Relaxed structures from a DFT study of In on Ti's site in TiN (Fm-3m)

They can include metastable forms and reference structures, such as a clean host or a free molecule. Learned potentials proposed many of the starting structures, and made any amorphous part.

A periodic cell (InN64Ti63), relaxed in PBEsol:
128
Lattice="0 8.4076 8.4076 8.4076 0 8.4076 8.4076 8.4076 0" pbc="T T T"
N 2.102 2.105 2.103
N 4.202 4.205 2.104
N 6.301 6.305 2.103
Ti 8.404 6.266 2.141
Ti 10.547 8.409 2.143
N 8.406 8.409 2.18
Ti 4.2 0.002 4.204
N 4.202 2.106 4.203
N 2.102 4.205 4.203
Ti 4.2 4.205 4.204
N 6.301 4.205 4.203
Ti 8.407 4.205 4.204
N 4.202 6.305 4.203
Ti 6.307 6.311 4.201
N 8.405 6.311 4.212
Ti 10.504 6.311 4.201
N 6.307 8.409 4.212
Ti 8.407 8.409 4.242
N 10.504 8.409 4.212
Ti 6.307 10.507 4.201
N 8.405 10.508 4.212
Ti 10.504 10.507 4.201
Ti 6.264 0.001 6.263
N 6.301 2.105 6.303
Ti 8.404 2.144 6.265
N 4.202 4.205 6.303
Ti 6.309 4.203 6.309
N 8.405 4.214 6.309
Ti 10.502 4.203 6.309
N 2.102 6.305 6.303
Ti 4.201 6.312 6.31
N 6.303 6.307 6.305
Ti 8.404 6.296 6.295
N 10.508 6.307 6.305
Ti 12.613 6.312 6.31
N 4.211 8.409 6.309
Ti 6.294 8.409 6.294
N 8.405 8.409 6.324
Ti 10.517 8.409 6.293
N 12.6 8.409 6.309
Ti 4.201 10.507 6.31
N 6.303 10.512 6.305
Ti 8.404 10.522 6.295
N 10.508 10.512 6.305
Ti 12.613 10.507 6.31
Ti 6.309 12.616 6.309
N 8.406 12.604 6.309
Ti 10.502 12.615 6.309
In 8.406 0.001 8.407
Ti 6.262 2.144 8.408
Ti 10.549 2.144 8.408
N 8.406 2.182 8.407
Ti 4.2 4.205 8.407
N 6.307 4.214 8.407
Ti 8.407 4.244 8.407
N 10.504 4.214 8.407
Ti 12.608 4.205 8.407
Ti 2.141 6.267 8.408
N 4.211 6.311 8.407
Ti 6.292 6.297 8.407
N 8.405 6.326 8.407
Ti 10.518 6.296 8.407
N 12.6 6.311 8.407
Ti 14.67 6.267 8.408
N 2.178 8.409 8.407
Ti 4.239 8.409 8.407
N 6.322 8.409 8.407
Ti 8.406 8.409 8.407
N 10.489 8.409 8.407
Ti 12.57 8.409 8.406
N 14.632 8.409 8.407
N 4.211 10.508 8.407
Ti 6.292 10.521 8.408
N 8.405 10.492 8.407
Ti 10.519 10.522 8.407
N 12.6 10.508 8.407
N 6.307 12.604 8.407
Ti 8.407 12.574 8.407
N 10.504 12.604 8.407
N 8.406 14.636 8.407
Ti 8.404 2.145 10.549
Ti 6.309 4.203 10.506
N 8.405 4.214 10.506
Ti 10.502 4.203 10.505
Ti 4.201 6.312 10.504
N 6.303 6.306 10.51
Ti 8.404 6.296 10.519
N 10.508 6.306 10.51
Ti 12.613 6.312 10.504
N 4.211 8.409 10.506
Ti 6.294 8.409 10.52
N 8.405 8.409 10.49
Ti 10.517 8.409 10.521
N 12.6 8.409 10.505
Ti 4.201 10.507 10.504
N 6.303 10.512 10.51
Ti 8.404 10.521 10.519
N 10.508 10.512 10.51
Ti 12.613 10.506 10.504
N 14.709 10.513 10.511
Ti 6.309 12.616 10.506
N 8.405 12.604 10.506
Ti 10.502 12.615 10.506
N 12.609 12.613 10.511
N 10.509 14.713 10.511
Ti 14.672 8.409 10.551
Ti 8.407 4.205 12.611
Ti 6.307 6.311 12.613
N 8.406 6.311 12.602
Ti 10.504 6.311 12.613
N 6.307 8.409 12.602
Ti 8.407 8.409 12.573
N 10.504 8.409 12.602
Ti 12.608 8.409 12.611
Ti 6.307 10.507 12.613
N 8.405 10.508 12.602
Ti 10.504 10.507 12.613
N 12.609 10.513 12.611
N 10.51 12.613 12.611
Ti 12.608 12.613 12.611
N 14.709 12.613 12.611
N 12.609 14.712 12.611
N 8.406 8.409 14.634
Ti 10.547 8.409 14.671
N 10.509 10.513 14.711
N 12.609 12.613 14.71
N 14.709 14.713 14.711
Ti 16.812 14.674 14.673
